Relaxed structures: P63/m Si3N4(10-10) on I-42d CuAlS2(101)

4 cells of Si3N4(10-10) on 3 of CuAlS2(101), with [1-21-6] along [1-3-1]; the film is strained by +4.2% and +0.8% in the plane and −2.0% along its normal. The learned potential PET-MAD placed the film on the substrate, for up to three pairs of terminations. DFT then relaxed up to 6 Å on each side of the interface, with the rest of the substrate held and the rest of the film rigid, and the same atoms of each slab alone.

The interface (24 Al, 24 Cu, 96 N, 48 S and 72 Si atoms), relaxed in r2SCAN+rVV10:
264
Lattice="7.9158 5.8518 0 -7.9158 5.8518 0 0 0 50.4" pbc="T T F"
S -1.652 3.98 6.789
S 3.625 3.98 6.789
S 0.986 9.832 6.789
Cu -0.097 2.683 7.398
Cu -2.736 8.535 7.398
Cu 2.542 8.535 7.398
Cu -5.603 5.254 8.027
Cu -0.326 5.254 8.027
Cu 4.951 5.254 8.027
S 1.429 1.525 8.328
S -1.209 7.377 8.328
S 4.068 7.377 8.328
Al -2.554 3.387 8.732
Al 2.724 3.387 8.732
Al 0.085 9.239 8.732
S -3.888 5.112 9.445
S 1.389 5.112 9.445
S 6.666 5.112 9.445
Al -0.009 1.062 10.027
Al -2.648 6.914 10.027
Al 2.629 6.914 10.027
S -1.331 2.801 10.584
S -3.969 8.653 10.584
S 1.308 8.653 10.584
Cu -5.279 4.571 11.188
Cu -0.001 4.571 11.188
Cu 5.276 4.571 11.188
S -6.631 6.326 11.783
S -1.354 6.326 11.783
S 3.923 6.326 11.783
Cu -2.639 2.234 12.372
Cu 2.639 2.234 12.372
Cu 0 8.086 12.372
S -3.958 4.01 12.992
S 1.319 4.01 12.992
S -1.319 9.862 12.992
Al -2.639 5.755 13.55
Al 2.639 5.755 13.55
Al 0 11.607 13.55
S -1.285 1.663 14.138
S -3.923 7.515 14.138
S 1.354 7.515 14.138
Al 0 3.424 14.727
Al -2.639 9.276 14.727
Al 2.639 9.276 14.727
S -6.597 5.169 15.285
S -1.319 5.169 15.285
S 3.958 5.169 15.285
Cu -5.277 6.945 15.905
Cu 0 6.945 15.905
Cu 5.277 6.945 15.905
S 1.285 2.853 16.493
S -1.354 8.705 16.493
S 3.923 8.705 16.493
Cu -2.639 4.614 17.082
Cu 2.639 4.614 17.082
Cu 0 10.466 17.082
S -3.958 6.39 17.702
S 1.319 6.39 17.702
S 6.597 6.39 17.702
Al 0 2.283 18.26
Al -2.639 8.134 18.26
Al 2.639 8.134 18.26
S -1.285 4.043 18.849
S 3.993 4.043 18.849
S 1.354 9.895 18.849
Al -5.31 5.84 19.363
Al 5.263 5.815 19.426
Al 0.029 5.781 19.486
S 1.369 1.751 19.953
S 3.935 7.558 20.006
S -1.326 7.505 20.065
Cu -2.679 3.49 20.541
Cu 0.047 9.262 20.666
Cu 2.732 3.474 20.766
S -4.002 5.265 21.049
S 6.513 5.136 21.157
S 1.358 5.299 21.288
Cu -0.016 1.033 21.613
Cu 2.555 7.189 21.842
Cu -2.644 6.944 21.888
S -1.043 3.023 22.107
Al -5.493 4.704 22.615
S -4.026 8.571 22.656
S 1.164 8.709 22.832
Al 5.057 4.654 22.85
Al 0.074 4.738 23.082
S 4.101 6.574 23.427
S -6.756 6.337 23.454
Al -2.441 2.47 23.713
S -1.369 6.26 23.808
S -3.946 4.106 24.091
Al 2.35 2.033 24.461
S -1.326 10.244 24.51
S 1.948 4.288 24.617
Al 2.197 8.873 25.06
Si -1.633 2.866 25.966
Si -1.585 5.931 25.98
N 2.089 4.487 26.329
Si 6.354 5.772 26.314
N -5.661 7.437 26.282
N 2.183 7.436 26.277
Si -1.574 8.932 26.307
N -5.784 4.359 26.38
N -0.793 4.415 26.405
N -0.722 1.415 26.52
N -0.772 7.418 26.535
N -3.287 8.832 26.544
N -3.223 5.912 26.576
N 4.65 5.891 26.611
N -3.235 2.945 26.723
Si -4.144 4.434 27.008
Si 3.739 4.444 26.994
Si -4.117 7.353 27.026
Si 3.755 7.358 27.035
N -0.829 10.271 27.112
Si 0.868 1.489 27.334
Si 0.674 4.427 27.372
Si 0.834 7.368 27.369
Si 0.871 10.272 27.541
N 0.755 2.962 28.286
N 0.756 5.889 28.295
N -6.968 5.943 28.364
N 0.88 8.759 28.396
N 3.583 4.423 28.717
N -4.266 7.356 28.747
N -4.287 4.445 28.752
N 3.595 7.337 28.761
Si 3.619 2.964 29.679
Si -4.286 5.894 29.692
Si 3.614 5.885 29.686
Si 3.622 8.819 29.678
Si 0.578 2.962 30.022
Si 0.578 5.89 30.035
Si -7.307 5.908 30.063
Si 0.597 8.803 30.085
N -0.301 4.425 30.441
N -0.298 1.504 30.459
N -0.297 7.345 30.479
N -0.284 10.287 30.459
N -2.786 2.962 30.597
N -2.783 5.892 30.607
N 5.124 5.883 30.596
N -2.788 8.821 30.594
N 2.2 2.965 30.703
N -5.695 5.902 30.73
N 2.197 5.882 30.71
N 2.218 8.823 30.73
Si -1.942 1.5 31.087
Si -1.942 4.426 31.087
Si 5.974 4.426 31.087
Si -1.942 7.352 31.087
Si 2.402 2.971 32.435
Si -5.514 5.897 32.435
Si 2.402 5.897 32.435
Si 2.402 8.823 32.435
N -1.748 1.504 32.809
N -1.747 4.43 32.809
N -1.747 7.356 32.809
N -1.747 10.282 32.809
N -4.668 4.434 32.918
N 3.248 4.434 32.918
N -4.668 7.36 32.918
N 3.248 7.36 32.918
N 0.753 2.969 33.054
N -7.162 5.895 33.054
N 0.753 5.895 33.054
N 0.753 8.821 33.054
Si -0.126 1.507 33.473
Si -0.126 4.433 33.473
Si -0.126 7.359 33.473
Si -0.126 10.284 33.473
Si -3.165 4.432 33.839
Si 4.751 4.432 33.839
Si -3.165 7.357 33.839
Si 4.751 7.357 33.839
N -3.167 2.969 34.776
N -3.167 5.895 34.776
N 4.748 5.895 34.776
N -3.167 8.821 34.776
N -0.326 1.502 35.196
N -0.326 4.428 35.196
N -0.326 7.354 35.196
N -0.326 10.28 35.196
Si -0.332 2.966 36.133
Si -0.332 5.892 36.133
Si 7.584 5.892 36.133
Si -0.332 8.818 36.133
Si -3.373 2.965 36.498
Si -3.373 5.891 36.498
Si 4.542 5.891 36.498
Si -3.373 8.817 36.498
N -4.253 4.429 36.912
N 3.662 4.429 36.912
N -4.253 7.355 36.912
N 3.662 7.355 36.912
N 1.172 2.963 37.052
N -6.743 5.889 37.052
N 1.172 5.889 37.052
N 1.173 8.815 37.052
N -1.75 2.97 37.161
N -1.75 5.896 37.161
N 6.166 5.896 37.161
N -1.75 8.822 37.161
Si 2.016 1.5 37.536
Si -5.9 4.426 37.536
Si 2.016 4.426 37.536
Si 2.016 7.352 37.536
Si -1.556 2.971 38.884
Si -1.556 5.897 38.884
Si 6.36 5.897 38.884
Si -1.556 8.823 38.884
N -5.706 4.431 39.265
N 2.21 4.431 39.265
N -5.706 7.357 39.265
N 2.21 7.357 39.265
N -0.724 1.507 39.377
N -0.724 4.433 39.377
N -0.724 7.359 39.377
N -0.724 10.285 39.377
N -3.207 2.968 39.484
N -3.207 5.894 39.484
N 4.708 5.894 39.484
N -3.207 8.82 39.484
Si -4.075 4.431 39.91
Si 3.841 4.431 39.91
Si -4.075 7.356 39.91
Si 3.841 7.356 39.91
Si 0.784 1.506 40.285
Si 0.784 4.432 40.285
Si 0.784 7.358 40.285
Si 0.784 10.284 40.285
N 0.75 2.969 41.219
N -7.166 5.895 41.219
N 0.75 5.895 41.219
N 0.75 8.821 41.219
N -4.19 4.431 41.644
N 3.726 4.431 41.644
N -4.19 7.357 41.644
N 3.726 7.357 41.644
Si 3.512 2.968 42.592
Si -4.404 5.894 42.592
Si 3.512 5.894 42.592
Si 3.511 8.82 42.592
Si 0.759 2.969 42.979
Si -7.157 5.895 42.979
Si 0.759 5.895 42.979
Si 0.759 8.821 42.979
Si -1.876 1.506 43.399
N -0.228 1.506 43.373
N -2.708 2.97 43.416
Si -1.876 4.432 43.399
N -0.228 4.432 43.373
N -2.708 5.896 43.416
N 5.207 5.896 43.416
Si -1.876 7.358 43.399
N -0.228 7.358 43.373
N -2.708 8.822 43.416
Si -1.876 10.284 43.399
N -0.228 10.284 43.373
N 2.255 2.972 43.635
N -5.661 5.898 43.635
N 2.255 5.898 43.635
N 2.255 8.824 43.635

The strained slab of P63/m Si3N4(10-10) alone (96 N and 72 Si atoms), relaxed in r2SCAN+rVV10:
168
Lattice="7.9158 5.8518 0 -7.9158 5.8518 0 0 0 30.72" pbc="T T F"
N -5.704 4.428 6.704
N 2.211 4.428 6.704
N -5.704 7.354 6.704
N 2.212 7.354 6.704
N -0.736 1.502 6.884
N -0.737 4.428 6.884
N -0.736 7.354 6.884
N -0.737 10.28 6.884
N -3.221 2.966 6.991
Si -1.571 2.965 6.952
N -3.221 5.891 6.991
Si -1.571 5.891 6.952
N 4.694 5.891 6.991
Si 6.345 5.891 6.952
N -3.221 8.817 6.991
Si -1.571 8.817 6.952
Si -4.224 4.429 7.365
Si 3.692 4.428 7.365
Si -4.223 7.354 7.365
Si 3.693 7.354 7.365
Si 0.954 1.503 7.73
Si 0.954 4.428 7.73
Si 0.954 7.354 7.73
Si 0.954 10.28 7.73
N 0.706 2.965 8.686
N -7.21 5.891 8.686
N 0.706 5.891 8.686
N 0.706 8.818 8.686
N -4.23 4.429 9.13
N 3.686 4.429 9.13
N -4.23 7.355 9.13
N 3.686 7.355 9.13
Si 3.648 2.966 10.06
Si -4.268 5.892 10.06
Si 3.648 5.892 10.06
Si 3.648 8.818 10.06
Si 0.589 2.966 10.418
Si -7.327 5.892 10.418
Si 0.589 5.892 10.418
Si 0.589 8.818 10.418
N -0.285 1.503 10.847
N -0.285 4.429 10.847
N -0.285 7.354 10.847
N -0.285 10.28 10.847
N -2.767 2.965 10.983
N -2.767 5.891 10.983
N 5.149 5.891 10.983
N -2.767 8.816 10.983
N 2.217 2.968 11.081
N -5.699 5.894 11.081
N 2.217 5.894 11.081
N 2.217 8.82 11.081
Si -1.93 1.501 11.462
Si -1.93 4.427 11.462
Si 5.986 4.427 11.462
Si -1.93 7.353 11.462
Si 2.414 2.972 12.811
Si -5.501 5.898 12.811
Si 2.414 5.898 12.811
Si 2.415 8.824 12.811
N -1.735 1.505 13.185
N -1.735 4.431 13.185
N -1.735 7.357 13.185
N -1.735 10.283 13.185
N -4.656 4.435 13.294
N 3.26 4.435 13.294
N -4.656 7.361 13.294
N 3.26 7.361 13.294
N 0.766 2.971 13.43
N -7.15 5.896 13.43
N 0.766 5.896 13.43
N 0.766 8.822 13.43
Si -0.113 1.508 13.849
Si -0.113 4.434 13.849
Si -0.113 7.36 13.849
Si -0.113 10.286 13.849
Si -3.152 4.433 14.214
Si 4.763 4.433 14.214
Si -3.152 7.359 14.214
Si 4.763 7.359 14.214
N -3.155 2.97 15.151
N -3.155 5.896 15.151
N 4.761 5.896 15.151
N -3.155 8.822 15.151
N -0.314 1.504 15.571
N -0.314 4.429 15.571
N -0.314 7.355 15.571
N -0.314 10.281 15.571
Si -0.319 2.967 16.509
Si -0.319 5.893 16.509
Si 7.596 5.893 16.509
Si -0.319 8.819 16.509
Si -3.361 2.966 16.873
Si -3.361 5.892 16.873
Si 4.555 5.892 16.873
Si -3.361 8.818 16.873
N -4.241 4.431 17.288
N 3.675 4.431 17.288
N -4.241 7.356 17.288
N 3.675 7.356 17.288
N 1.185 2.964 17.428
N -6.731 5.89 17.428
N 1.185 5.89 17.428
N 1.185 8.816 17.428
N -1.738 2.971 17.537
N -1.738 5.897 17.537
N 6.178 5.897 17.537
N -1.738 8.823 17.537
Si 2.028 1.501 17.912
Si -5.888 4.427 17.912
Si 2.028 4.427 17.912
Si 2.028 7.353 17.912
Si -1.543 2.972 19.26
Si -1.543 5.898 19.26
Si 6.372 5.898 19.26
Si -1.543 8.824 19.26
N -5.693 4.432 19.641
N 2.223 4.432 19.641
N -5.693 7.358 19.641
N 2.223 7.358 19.641
N -0.711 1.508 19.753
N -0.711 4.434 19.753
N -0.711 7.36 19.753
N -0.711 10.286 19.753
N -3.195 2.969 19.859
N -3.195 5.895 19.859
N 4.721 5.895 19.859
N -3.195 8.821 19.859
Si -4.062 4.432 20.286
Si 3.853 4.432 20.286
Si -4.062 7.358 20.286
Si 3.853 7.358 20.286
Si 0.796 1.507 20.661
Si 0.796 4.433 20.661
Si 0.796 7.359 20.661
Si 0.796 10.285 20.661
N 0.763 2.97 21.595
N -7.153 5.896 21.595
N 0.763 5.896 21.595
N 0.763 8.822 21.595
N -4.177 4.432 22.02
N 3.739 4.432 22.02
N -4.177 7.358 22.02
N 3.739 7.358 22.02
Si 3.524 2.969 22.967
Si -4.392 5.895 22.967
Si 3.524 5.895 22.967
Si 3.524 8.821 22.967
Si 0.772 2.97 23.355
Si -7.144 5.896 23.355
Si 0.772 5.896 23.355
Si 0.772 8.822 23.355
N -0.216 1.507 23.749
N -0.216 4.433 23.749
N -0.216 7.359 23.749
N -0.216 10.285 23.749
Si -1.863 1.508 23.774
N -2.696 2.971 23.792
Si -1.863 4.434 23.774
N -2.696 5.897 23.792
N 5.22 5.897 23.792
Si -1.863 7.359 23.774
N -2.696 8.823 23.792
Si -1.863 10.286 23.774
N 2.268 2.973 24.011
N -5.648 5.899 24.011
N 2.268 5.899 24.011
N 2.268 8.825 24.011

The interface (24 Al, 24 Cu, 96 N, 48 S and 72 Si atoms), relaxed in r2SCAN+rVV10:
264
Lattice="7.9158 5.8518 0 -7.9158 5.8518 0 0 0 51.2" pbc="T T F"
S 1.328 1.626 6.823
S -1.311 7.478 6.823
S 3.966 7.478 6.823
S -3.97 5.178 7.755
S 1.307 5.178 7.755
S 6.584 5.178 7.755
Al -3.052 3.203 7.981
Al 2.225 3.203 7.981
Al -0.414 9.055 7.981
Al 0.011 0.973 8.461
Al -2.628 6.825 8.461
Al 2.65 6.825 8.461
S -1.227 2.791 9.164
S -3.866 8.643 9.164
S 1.412 8.643 9.164
Cu -5.121 4.574 9.623
Cu 0.156 4.574 9.623
Cu 5.434 4.574 9.623
S -6.626 6.269 10.277
S -1.349 6.269 10.277
S 3.929 6.269 10.277
Cu -2.68 2.208 10.827
Cu 2.597 2.208 10.827
Cu -0.042 8.059 10.827
S -3.945 4.004 11.504
S 1.332 4.004 11.504
S -1.307 9.855 11.504
Al -2.639 5.755 12.051
Al 2.639 5.755 12.051
Al 0 11.607 12.051
S -1.285 1.663 12.64
S -3.923 7.515 12.64
S 1.354 7.515 12.64
Al 0 3.424 13.229
Al -2.639 9.276 13.229
Al 2.639 9.276 13.229
S -6.597 5.169 13.787
S -1.319 5.169 13.787
S 3.958 5.169 13.787
Cu -5.277 6.945 14.407
Cu 0 6.945 14.407
Cu 5.277 6.945 14.407
S 1.285 2.853 14.995
S -1.354 8.705 14.995
S 3.923 8.705 14.995
Cu -2.639 4.614 15.584
Cu 2.639 4.614 15.584
Cu 0 10.466 15.584
S -3.958 6.39 16.204
S 1.319 6.39 16.204
S 6.597 6.39 16.204
Al 0 2.283 16.762
Al -2.639 8.134 16.762
Al 2.639 8.134 16.762
S -1.285 4.043 17.35
S 3.993 4.043 17.35
S 1.354 9.895 17.35
Al -5.277 5.803 17.939
Al 0 5.803 17.939
Al 5.277 5.803 17.939
S 1.319 1.696 18.497
S -1.319 7.548 18.497
S 3.958 7.548 18.497
Cu -2.639 3.472 19.117
Cu 2.639 3.472 19.117
Cu 0 9.324 19.117
S 1.296 5.243 19.706
S 6.579 5.237 19.709
S -3.969 5.266 19.697
Cu -2.642 7.032 20.334
Cu 2.601 7.015 20.263
Cu 0.078 1.091 20.367
S -1.196 2.961 20.796
S 1.366 8.851 20.842
S 3.909 2.928 20.978
Al 5.313 4.627 21.493
Al -5.256 4.731 21.472
Al 0.065 4.689 21.525
S 4.049 6.465 21.917
S -1.219 6.481 22.055
S -6.487 6.5 22.188
Al -2.534 2.41 22.473
Al 0.063 8.294 22.586
Al 2.648 2.483 22.829
S -3.849 4.156 23.136
Cu 7.522 6.008 23.34
Cu 2.388 6.052 23.326
S -1.379 9.866 23.268
S 1.231 4.12 23.38
Cu -2.832 6.139 23.565
S 1.354 7.751 24.302
S -1.803 1.581 24.361
Cu 3.601 8.187 24.524
S -3.927 7.8 24.607
Cu -0.583 2.53 25.845
Cu -0.116 8.263 25.841
Si -4.052 8.214 26.767
Si 3.843 8.245 26.752
N -0.243 0.973 27.126
N -0.239 3.876 27.142
N -0.236 9.706 27.12
N 4.719 3.836 27.241
N -0.246 6.795 27.154
N 2.231 2.415 27.31
N -3.192 3.859 27.349
Si 3.924 5.326 27.338
N -5.674 5.335 27.382
Si -4.001 5.321 27.357
N 2.25 5.335 27.382
N -3.196 6.799 27.352
N 4.714 6.795 27.375
N 2.238 8.261 27.463
Si 1.302 0.967 27.769
Si 1.318 3.86 27.779
Si 1.311 6.813 27.816
Si 1.314 9.709 27.81
Si -1.58 9.706 28.136
Si -1.581 3.865 28.172
Si -1.576 6.804 28.178
Si 6.339 6.804 28.155
N -1.648 2.407 29.125
N -1.674 5.335 29.119
N 6.229 5.317 29.09
N -1.677 8.269 29.116
N 1.247 0.953 29.527
N 1.246 3.876 29.53
N 1.221 6.79 29.558
N 1.215 9.739 29.551
Si 1.215 2.413 30.467
Si -6.704 5.349 30.474
Si 1.212 5.33 30.48
Si 1.211 8.266 30.476
Si -1.833 2.41 30.836
Si -1.836 5.337 30.846
Si 6.078 5.335 30.827
Si -1.838 8.268 30.836
N -2.713 3.874 31.265
N 5.202 3.877 31.262
N -2.712 6.801 31.262
N 5.202 6.797 31.255
N 2.713 2.412 31.398
N -5.2 5.34 31.394
N 2.716 5.336 31.397
N 2.712 8.265 31.399
N -0.206 2.416 31.501
N -0.212 5.332 31.504
N -0.214 8.269 31.503
N -0.214 11.203 31.497
Si -4.36 3.874 31.876
Si 3.556 3.875 31.876
Si -4.36 6.8 31.876
Si 3.556 6.8 31.876
Si -0.016 2.419 33.225
Si -0.016 5.345 33.225
Si -0.016 8.271 33.225
Si -0.016 11.197 33.225
N -4.166 3.879 33.599
N 3.75 3.879 33.599
N -4.166 6.804 33.599
N 3.75 6.804 33.599
N 0.83 0.957 33.708
N 0.83 3.883 33.708
N 0.83 6.809 33.708
N 0.83 9.735 33.708
N -1.665 2.418 33.844
N -1.665 5.344 33.844
N 6.251 5.344 33.844
N -1.665 8.27 33.844
Si -2.544 3.881 34.263
Si -2.544 6.807 34.263
Si 5.372 6.807 34.263
Si -2.544 9.733 34.263
Si 2.333 3.88 34.628
Si -5.583 6.806 34.628
Si 2.333 6.806 34.628
Si 2.333 9.732 34.628
N 2.33 2.418 35.565
N -5.585 5.344 35.565
N 2.33 5.344 35.565
N 2.33 8.27 35.565
N -2.745 3.877 35.985
N 5.171 3.877 35.985
N -2.744 6.803 35.985
N 5.171 6.803 35.985
Si -2.75 2.415 36.923
Si -2.75 5.341 36.923
Si 5.166 5.341 36.923
Si -2.75 8.267 36.923
Si 2.124 2.414 37.287
Si -5.791 5.34 37.287
Si 2.124 5.34 37.287
Si 2.124 8.266 37.287
N 1.244 0.952 37.702
N 1.244 3.878 37.702
N 1.244 6.804 37.702
N 1.244 9.73 37.702
N -1.245 2.412 37.841
N -1.246 5.338 37.841
N 6.67 5.338 37.841
N -1.246 8.264 37.841
N -4.168 5.345 37.95
N 3.747 5.345 37.95
N -4.168 8.271 37.95
N 3.747 8.271 37.95
Si -0.402 0.949 38.325
Si -0.402 3.874 38.325
Si -0.402 6.8 38.325
Si -0.402 9.726 38.325
Si -3.974 5.345 39.674
Si 3.942 5.345 39.674
Si -3.974 8.271 39.674
Si 3.942 8.271 39.674
N -0.208 0.954 40.054
N -0.208 3.88 40.054
N -0.208 6.806 40.054
N -0.208 9.732 40.054
N -3.142 3.882 40.166
N 4.774 3.882 40.166
N -3.142 6.808 40.166
N 4.774 6.808 40.166
N 2.291 2.417 40.273
N -5.625 5.343 40.273
N 2.29 5.343 40.273
N 2.291 8.268 40.273
Si 1.423 3.879 40.7
Si -6.493 6.805 40.7
Si 1.423 6.805 40.7
Si 1.423 9.731 40.7
Si -1.634 3.88 41.075
Si -1.634 6.806 41.075
Si 6.281 6.806 41.075
Si -1.634 9.732 41.075
N -1.668 2.417 42.009
N -1.668 5.343 42.009
N 6.248 5.343 42.009
N -1.668 8.269 42.009
N 1.308 3.88 42.433
N -6.608 6.806 42.433
N 1.308 6.806 42.433
N 1.308 9.732 42.433
Si 1.093 2.417 43.381
Si -6.822 5.343 43.381
Si 1.093 5.343 43.381
Si 1.093 8.268 43.381
Si -1.659 2.418 43.768
Si -1.659 5.343 43.768
Si 6.257 5.343 43.768
Si -1.659 8.269 43.768
N 2.789 2.419 44.206
Si -4.294 3.881 44.188
N -2.646 3.881 44.163
Si 3.622 3.881 44.188
N -5.127 5.345 44.206
N 2.789 5.345 44.206
Si -4.294 6.807 44.188
N -2.646 6.807 44.163
Si 3.622 6.807 44.188
N 5.27 6.807 44.163
N 2.789 8.271 44.206
N -2.646 9.733 44.163
N -0.163 2.421 44.425
N -0.163 5.347 44.425
N -0.163 8.273 44.425
N -0.163 11.199 44.425
